Relaxed structures from a DFT study of SiF4 adsorbed on Si(100)-(2×1), with one F on each dimer atom

They can include metastable forms and reference structures, such as a clean host or a free molecule. Learned potentials proposed many of the starting structures, and made any amorphous part.

A slab (F12H16Si57), relaxed in r2SCAN+rVV10 with the first 32 atoms held:
85
Lattice="10.8715 0 0 0 10.8715 0 0 0 27" pbc="T T F"
H 0.805 0.805 5.004
H 6.24 0.804 5
H 1.912 1.912 5.004
H 7.35 1.914 5
H 3.523 3.523 5.004
H 8.957 3.522 5
H 4.63 4.63 5.004
H 10.068 4.632 5
H 0.804 6.24 5
H 6.241 6.241 5.004
H 7.348 7.348 5.004
H 1.914 7.35 5
H 3.522 8.957 5
H 8.959 8.959 5.004
H 4.632 10.068 5
H 10.066 10.066 5.004
Si 0 0 5.927
Si 5.436 0 5.927
Si 2.718 2.718 5.927
Si 8.154 2.718 5.927
Si 0 5.436 5.927
Si 5.436 5.436 5.927
Si 2.718 8.154 5.927
Si 8.154 8.154 5.927
Si 4.077 1.359 7.286
Si 9.513 1.359 7.286
Si 1.359 4.077 7.286
Si 6.795 4.077 7.286
Si 4.077 6.795 7.286
Si 9.513 6.795 7.286
Si 1.359 9.513 7.286
Si 6.795 9.513 7.286
Si 8.135 0.019 8.643
Si 5.455 2.699 8.643
Si 10.853 2.739 8.642
Si 8.175 5.417 8.642
Si 2.698 5.456 8.644
Si 0.02 8.133 8.644
Si 5.416 8.173 8.642
Si 2.737 10.852 8.642
Si 1.36 1.36 9.93
Si 4.075 4.076 9.931
Si 6.795 6.795 9.93
Si 9.512 9.511 9.932
Si 6.794 1.359 10.066
Si 9.52 4.084 10.068
Si 1.358 6.794 10.072
Si 4.073 9.508 10.067
Si 0.001 0 11.256
Si 2.715 2.719 11.26
Si 5.435 5.437 11.256
Si 8.155 8.15 11.26
Si 8.159 2.723 11.448
Si 0.004 5.439 11.473
Si 2.716 8.151 11.466
Si 5.431 10.867 11.452
Si 9.569 1.313 12.716
Si 4.02 1.407 12.72
Si 1.419 4.022 12.74
Si 6.749 4.134 12.716
Si 4.134 6.737 12.733
Si 9.458 6.854 12.74
Si 6.842 9.455 12.72
Si 1.302 9.57 12.733
Si 2.214 0.505 13.935
Si 0.499 2.216 13.933
Si 4.955 3.202 13.913
Si 3.249 4.909 13.923
Si 7.652 5.935 13.933
Si 5.941 7.65 13.935
Si 10.345 8.685 13.923
Si 8.638 10.39 13.913
F 0.189 5.625 15.35
F 2.607 0.116 15.437
F 0.093 2.594 15.436
F 5.343 2.818 15.419
F 8.029 5.528 15.436
F 5.551 8.043 15.437
F 8.253 10.778 15.419
F 2.924 5.253 15.46
F 10.689 8.36 15.46
Si 0.42 5.855 16.893
F 1.508 6.944 17.126
F 0.874 4.51 17.531
F 9.946 6.308 17.532

A slab (F12H16Si57), relaxed in r2SCAN+rVV10 with the first 32 atoms held:
85
Lattice="10.8715 0 0 0 10.8715 0 0 0 27" pbc="T T F"
H 0.805 0.805 5.004
H 6.24 0.804 5
H 1.912 1.912 5.004
H 7.35 1.914 5
H 3.523 3.523 5.004
H 8.957 3.522 5
H 4.63 4.63 5.004
H 10.068 4.632 5
H 0.804 6.24 5
H 6.241 6.241 5.004
H 7.348 7.348 5.004
H 1.914 7.35 5
H 3.522 8.957 5
H 8.959 8.959 5.004
H 4.632 10.068 5
H 10.066 10.066 5.004
Si 0 0 5.927
Si 5.436 0 5.927
Si 2.718 2.718 5.927
Si 8.154 2.718 5.927
Si 0 5.436 5.927
Si 5.436 5.436 5.927
Si 2.718 8.154 5.927
Si 8.154 8.154 5.927
Si 4.077 1.359 7.286
Si 9.513 1.359 7.286
Si 1.359 4.077 7.286
Si 6.795 4.077 7.286
Si 4.077 6.795 7.286
Si 9.513 6.795 7.286
Si 1.359 9.513 7.286
Si 6.795 9.513 7.286
Si 8.137 0.02 8.644
Si 5.459 2.698 8.642
Si 10.852 2.735 8.643
Si 8.174 5.413 8.641
Si 2.698 5.458 8.642
Si 0.02 8.138 8.644
Si 5.414 8.174 8.642
Si 2.734 10.852 8.643
Si 1.355 1.355 9.936
Si 4.081 4.079 9.924
Si 6.793 6.791 9.924
Si 9.517 9.518 9.936
Si 6.8 1.36 10.07
Si 9.512 4.072 10.069
Si 1.36 6.8 10.069
Si 4.072 9.512 10.068
Si 2.724 2.719 11.245
Si 8.153 8.148 11.246
Si 10.87 0.003 11.28
Si 5.436 5.436 11.256
Si 5.435 0.001 11.451
Si 8.159 2.713 11.471
Si 0 5.437 11.451
Si 2.713 8.16 11.469
Si 4.024 1.418 12.716
Si 1.422 4.025 12.708
Si 6.739 4.133 12.727
Si 4.132 6.74 12.726
Si 9.454 6.847 12.716
Si 6.845 9.449 12.707
Si 9.569 1.305 12.763
Si 1.301 9.571 12.754
Si 2.23 0.514 13.94
Si 0.523 2.235 13.934
Si 4.933 3.22 13.926
Si 3.221 4.932 13.925
Si 7.652 5.939 13.927
Si 5.94 7.651 13.925
Si 10.359 8.641 13.938
Si 8.638 10.348 13.928
F 2.679 0.141 15.432
F 0.174 2.709 15.429
F 5.318 2.827 15.43
F 2.823 5.317 15.428
F 8.045 5.553 15.431
F 5.555 8.049 15.428
F 10.727 8.197 15.432
F 8.17 10.698 15.428
F 10.797 0.073 16.084
F 9.225 1.612 17.406
Si 10.248 0.445 17.513
F 9.569 10.055 18.122
F 0.584 0.879 18.395
